Relaxed structures: R-3c LaAlO3(10-14) on F-43m GaP(110)

1 cell of LaAlO3(10-14) on 2 of GaP(110), with [1-210] along [001]; the film is strained by +1.7% and +1.6% in the plane and −0.6% along its normal. The learned potential PET-MAD placed the film on the substrate, for up to three pairs of terminations. DFT then relaxed up to 6 Å on each side of the interface, with the rest of the substrate held and the rest of the film rigid, and the same atoms of each slab alone.

The strained slab of R-3c LaAlO3(10-14) alone (14 Al, 14 La and 42 O atoms), relaxed in r2SCAN+rVV10:
70
Lattice="0 5.4344 0 -7.6854 0 0 0 0 32" pbc="T T F"
O -3.811 1.336 7.013
O -0.013 1.321 7.072
La -5.748 2.292 7.931
La -1.915 2.339 7.99
O -1.919 4.926 7.968
O -5.746 5.127 8.046
Al -3.807 5.297 8.108
Al -0.016 5.272 8.137
O -7.612 3.64 9.121
O -3.898 3.706 9.207
O -3.713 0.958 9.522
O -0.101 0.879 9.61
O -5.76 2.284 10.646
Al -7.678 2.407 10.684
Al -3.834 2.389 10.684
O -1.91 2.567 10.696
La -5.733 5.087 10.668
La -1.93 5.087 10.732
O -7.564 3.892 11.88
O -3.742 1.046 12.031
O -3.951 3.756 12.007
O -0.083 1.194 12.167
La -5.763 2.403 13.346
La -1.92 2.404 13.347
O -1.92 4.967 13.333
Al -7.681 5.12 13.346
Al -3.838 5.119 13.346
O -5.756 5.271 13.357
O -3.722 1.136 14.584
O -7.588 3.671 14.581
O -0.114 0.95 14.764
O -3.937 3.85 14.763
O -5.77 2.25 15.986
Al -3.846 2.403 15.999
Al -0.003 2.402 15.999
O -1.921 2.554 16.01
La -5.77 5.121 16
La -1.927 5.12 15.999
O -3.752 0.954 17.234
O -7.572 3.853 17.237
O -0.102 1.133 17.416
O -3.964 3.667 17.417
O -1.935 4.967 18.639
La -5.777 2.403 18.652
La -1.935 2.404 18.653
Al -3.853 5.119 18.652
Al -0.01 5.12 18.652
O -5.771 5.271 18.663
O -3.752 1.193 19.824
O -0.115 1.035 19.967
O -7.601 3.746 19.97
O -3.953 3.888 20.11
O -5.777 2.292 21.323
Al -3.854 2.406 21.307
Al -0.018 2.392 21.307
O -1.938 2.554 21.302
La -5.81 5.082 21.318
La -1.918 5.087 21.265
O -3.762 0.877 22.381
O -0.119 0.968 22.477
O -7.634 3.717 22.758
O -3.921 3.637 22.868
Al -3.837 5.263 23.856
Al -0.036 5.29 23.888
La -5.784 2.272 24.038
La -1.934 2.321 23.994
O -1.926 4.931 24.021
O -5.792 5.122 23.955
O -3.835 1.321 24.924
O -0.039 1.345 24.987

The interface (14 Al, 20 Ga, 14 La, 42 O and 20 P atoms), relaxed in r2SCAN+rVV10:
110
Lattice="0 5.4344 0 -7.6854 0 0 0 0 50.4" pbc="T T F"
P -3.849 1.202 6.514
P -0.006 1.202 6.514
Ga -5.77 2.338 7.114
Ga -1.927 2.338 7.114
Ga -3.843 0.001 8.564
Ga -0.001 0.001 8.564
P -5.766 4.078 8.65
P -1.924 4.078 8.65
P -3.843 1.336 10.541
P -0.001 1.336 10.541
Ga -5.763 2.704 10.578
Ga -1.92 2.704 10.578
Ga -3.843 0 12.477
Ga 0 0 12.477
P -5.764 4.076 12.477
P -1.921 4.076 12.477
P -3.843 1.359 14.398
P 0 1.359 14.398
Ga -5.764 2.717 14.398
Ga -1.921 2.717 14.398
Ga -3.843 0 16.32
Ga 0 0 16.32
P -5.764 4.076 16.32
P -1.921 4.076 16.32
P -3.843 1.359 18.241
P 0 1.359 18.241
Ga -5.764 2.717 18.241
Ga -1.921 2.717 18.241
Ga -3.843 0.006 20.159
P -5.756 4.07 20.163
P -1.929 4.071 20.16
Ga -7.685 5.425 20.169
P -3.842 1.356 22.124
P 0.001 1.369 22.084
Ga -5.792 2.733 22.107
Ga -1.893 2.733 22.101
Ga -3.841 4.989 23.631
Ga -7.683 5.433 23.973
P -5.855 3.958 24.111
P -1.826 3.958 24.1
O -7.681 0.866 25.711
O -3.827 3.26 26.221
La -5.724 2.226 26.865
La -1.893 2.252 26.855
O -1.928 4.965 27.102
Al -7.662 5.102 27.09
O -5.693 5.071 27.099
Al -3.815 4.792 27.202
O -7.621 3.455 27.949
O -3.766 1.093 28.076
O -0.018 0.796 28.481
O -3.859 3.868 28.718
O -5.752 2.196 29.624
Al -7.663 2.269 29.628
O -1.884 2.37 29.638
Al -3.82 2.289 29.656
La -5.737 5.033 29.686
La -1.888 5.009 29.679
O -3.754 0.773 30.832
O -7.585 3.774 30.809
O -0.053 1.05 31.106
O -3.909 3.446 31.187
La -5.751 2.278 32.314
La -1.909 2.28 32.315
O -1.909 4.842 32.301
Al -7.67 4.995 32.314
Al -3.827 4.995 32.314
O -5.745 5.146 32.325
O -7.576 3.546 33.549
O -3.711 1.011 33.552
O -0.103 0.825 33.732
O -3.926 3.726 33.731
O -5.759 2.125 34.954
Al -7.677 2.277 34.968
Al -3.834 2.278 34.968
O -1.909 2.429 34.978
La -5.759 4.997 34.968
La -1.916 4.995 34.967
O -3.741 0.829 36.202
O -7.561 3.728 36.205
O -0.09 1.008 36.384
O -3.953 3.542 36.385
La -5.766 2.278 37.62
La -1.923 2.28 37.621
O -1.924 4.842 37.607
Al -7.684 4.995 37.62
Al -3.841 4.995 37.62
O -5.76 5.146 37.631
O -3.755 1.077 38.783
O -7.615 3.476 38.781
O -0.082 0.779 39.096
O -3.914 3.775 39.097
O -5.772 2.191 40.28
Al -3.847 2.278 40.274
Al -0.006 2.277 40.274
O -1.928 2.364 40.294
La -5.777 5.007 40.258
La -1.936 4.986 40.261
O -3.811 0.754 41.324
O -7.644 3.8 41.323
O -0.048 1.043 41.875
O -3.896 3.514 41.875
Al -0.005 4.778 42.833
Al -3.851 5.213 42.835
O -1.938 4.946 42.923
O -5.781 5.043 42.93
La -5.782 2.266 42.989
La -1.94 2.293 42.988
O -3.837 1.252 43.91
O -7.681 3.302 43.909

The strained slab of R-3c LaAlO3(10-14) alone (14 Al, 14 La and 42 O atoms), relaxed in r2SCAN+rVV10:
70
Lattice="0 5.4344 0 -7.6854 0 0 0 0 32" pbc="T T F"
O -7.669 1.246 7.052
O -3.828 3.315 7.051
La -5.726 2.27 7.961
La -1.884 2.29 7.96
O -5.729 5.041 8.041
O -1.886 4.952 8.034
Al -3.814 4.779 8.126
Al -7.659 5.215 8.127
O -3.77 1.048 9.074
O -7.619 3.511 9.075
O -0.018 0.752 9.637
O -3.854 3.808 9.637
O -5.738 2.191 10.657
Al -7.66 2.278 10.686
Al -3.819 2.282 10.686
O -1.895 2.367 10.671
La -5.732 5.008 10.699
La -1.89 4.987 10.701
O -3.751 0.779 11.858
O -7.581 3.781 11.859
O -0.052 1.083 12.181
O -3.91 3.476 12.179
La -5.749 2.279 13.347
La -1.906 2.28 13.347
O -1.906 4.843 13.334
Al -7.667 4.996 13.347
Al -3.824 4.996 13.347
O -5.742 5.147 13.358
O -3.708 1.012 14.585
O -7.574 3.547 14.582
O -0.1 0.826 14.764
O -3.923 3.727 14.764
O -5.756 2.126 15.986
Al -7.674 2.278 16
Al -3.832 2.279 16
O -1.907 2.43 16.011
La -5.756 4.998 16
La -1.913 4.996 16
O -3.738 0.83 17.235
O -7.558 3.729 17.238
O -0.088 1.009 17.417
O -3.95 3.543 17.417
O -1.921 4.843 18.64
La -5.764 2.279 18.653
La -1.921 2.28 18.654
Al -7.682 4.996 18.653
Al -3.839 4.996 18.653
O -5.757 5.147 18.664
O -3.753 1.078 19.816
O -7.612 3.477 19.813
O -0.08 0.78 20.128
O -3.911 3.776 20.129
O -5.769 2.192 21.312
Al -3.845 2.279 21.307
Al -0.004 2.278 21.307
O -1.926 2.365 21.326
La -5.774 5.008 21.291
La -1.934 4.987 21.293
O -3.808 0.755 22.356
O -7.642 3.801 22.356
O -0.045 1.044 22.907
O -3.894 3.514 22.907
Al -0.003 4.779 23.866
Al -3.849 5.214 23.868
La -5.78 2.267 24.022
La -1.938 2.295 24.02
O -1.936 4.947 23.955
O -5.778 5.044 23.962
O -3.834 1.253 24.942
O -7.679 3.303 24.942

The interface (14 Al, 20 Ga, 14 La, 42 O and 20 P atoms), relaxed in r2SCAN+rVV10:
110
Lattice="0 5.4344 0 -7.6854 0 0 0 0 51.2" pbc="T T F"
P -3.849 1.202 6.897
P -0.006 1.202 6.897
Ga -5.77 2.338 7.497
Ga -1.927 2.338 7.497
Ga -3.843 0.001 8.947
Ga -0.001 0.001 8.947
P -5.766 4.078 9.033
P -1.924 4.078 9.033
P -3.843 1.336 10.924
P -0.001 1.336 10.924
Ga -5.763 2.704 10.961
Ga -1.92 2.704 10.961
Ga -3.843 0 12.86
Ga 0 0 12.86
P -5.764 4.076 12.86
P -1.921 4.076 12.86
P -3.843 1.359 14.782
P 0 1.359 14.782
Ga -5.764 2.717 14.782
Ga -1.921 2.717 14.782
Ga -3.843 0 16.703
Ga 0 0 16.703
P -5.764 4.076 16.703
P -1.921 4.076 16.703
P -3.843 1.359 18.624
P 0 1.359 18.624
Ga -5.764 2.717 18.624
Ga -1.921 2.717 18.624
Ga -3.842 0.004 20.541
P -5.756 4.068 20.544
P -1.93 4.067 20.549
Ga -0.001 5.423 20.551
P -3.841 1.349 22.507
P -0.002 1.368 22.466
Ga -5.789 2.728 22.484
Ga -1.895 2.732 22.497
Ga -3.846 4.984 24.017
Ga -0.004 5.423 24.349
P -5.862 3.951 24.485
P -1.833 3.953 24.505
O -0.01 0.844 26.091
O -3.872 3.193 26.583
La -5.819 2.224 27.25
La -1.986 2.184 27.272
O -5.78 4.887 27.479
O -2.023 5.063 27.471
Al -0.043 5.072 27.464
Al -3.89 4.74 27.563
O -0.112 3.456 28.39
O -3.975 1.025 28.506
O -7.66 0.79 28.82
O -3.818 3.795 29.05
O -1.956 2.111 30.015
Al -0.043 2.197 30.025
Al -3.886 2.261 30.047
O -5.824 2.364 30.039
La -5.804 4.959 30.062
La -1.965 4.969 30.079
O -3.97 0.814 31.316
O -0.146 3.623 31.309
O -7.633 0.895 31.394
O -3.767 3.5 31.478
La -5.806 2.231 32.708
La -1.963 2.23 32.708
O -5.806 4.794 32.694
Al -3.882 4.947 32.708
Al -0.039 4.947 32.708
O -1.957 5.098 32.719
O -7.608 0.963 33.946
O -3.788 3.498 33.943
O -4 0.777 34.125
O -0.138 3.678 34.125
O -1.971 2.077 35.347
Al -3.889 2.229 35.361
Al -0.046 2.23 35.361
O -5.807 2.381 35.372
La -5.813 4.947 35.361
La -1.971 4.949 35.361
O -7.638 0.781 36.596
O -3.773 3.68 36.599
O -3.988 0.96 36.778
O -0.165 3.494 36.778
La -5.821 2.231 38.014
La -1.978 2.23 38.014
O -5.821 4.794 38.001
Al -3.897 4.947 38.014
Al -0.054 4.947 38.014
O -1.972 5.098 38.025
O -4.001 0.927 39.277
O -0.14 3.529 39.276
O -7.636 0.828 39.393
O -3.808 3.629 39.39
O -1.969 2.111 40.673
Al -3.895 2.207 40.67
O -5.811 2.346 40.69
Al -0.05 2.251 40.669
La -5.823 4.945 40.659
La -1.981 4.952 40.657
O -3.952 0.729 41.769
O -0.119 3.727 41.768
O -7.67 0.964 42.231
O -3.82 3.493 42.231
Al -0.051 4.718 43.254
O -5.801 4.872 43.344
Al -3.89 5.175 43.255
La -5.798 2.249 43.382
La -1.956 2.213 43.383
O -1.957 5.02 43.355
O -3.915 1.223 44.328
O -0.067 3.235 44.327

The strained slab of R-3c LaAlO3(10-14) alone (14 Al, 14 La and 42 O atoms), relaxed in r2SCAN+rVV10:
70
Lattice="0 5.4344 0 -7.6854 0 0 0 0 32" pbc="T T F"
O -0.031 1.202 7.029
O -3.871 3.231 7.029
La -5.826 2.231 7.961
La -1.983 2.202 7.962
O -5.822 4.868 8.004
O -1.978 4.998 8.013
Al -3.89 4.704 8.099
Al -0.044 5.163 8.099
O -3.957 0.956 9.112
O -0.107 3.477 9.111
O -7.662 0.713 9.584
O -3.829 3.72 9.584
O -1.967 2.095 10.656
Al -3.884 2.242 10.685
Al -0.043 2.19 10.685
O -5.809 2.335 10.673
La -5.807 4.931 10.697
La -1.964 4.937 10.696
O -3.971 0.814 11.958
O -0.142 3.617 11.956
O -7.631 0.913 12.077
O -3.769 3.52 12.076
La -5.806 2.216 13.347
La -1.963 2.215 13.346
O -5.806 4.779 13.333
Al -3.882 4.932 13.347
Al -0.039 4.931 13.347
O -1.957 5.083 13.358
O -7.608 0.948 14.584
O -3.788 3.483 14.582
O -4 0.762 14.764
O -0.138 3.663 14.764
O -1.971 2.062 15.986
Al -3.889 2.214 16
Al -0.046 2.215 16
O -5.807 2.366 16.011
La -5.813 4.932 16
La -1.971 4.934 16
O -7.638 0.766 17.235
O -3.773 3.665 17.238
O -3.988 0.945 17.417
O -0.165 3.479 17.417
O -5.821 4.779 18.64
La -5.821 2.216 18.653
La -1.978 2.215 18.652
Al -3.897 4.932 18.653
Al -0.054 4.931 18.653
O -1.972 5.083 18.664
O -4.001 0.912 19.916
O -0.14 3.514 19.915
O -7.636 0.813 20.032
O -3.808 3.614 20.029
O -1.969 2.096 21.312
Al -3.895 2.192 21.308
Al -0.05 2.236 21.308
O -5.811 2.331 21.329
La -5.823 4.93 21.298
La -1.981 4.936 21.296
O -3.952 0.714 22.408
O -0.119 3.712 22.407
O -7.67 0.949 22.87
O -3.82 3.478 22.87
Al -0.051 4.703 23.893
Al -3.89 5.16 23.894
La -5.798 2.234 24.02
La -1.956 2.198 24.022
O -5.801 4.857 23.983
O -1.957 5.005 23.994
O -3.915 1.208 24.967
O -0.067 3.22 24.966
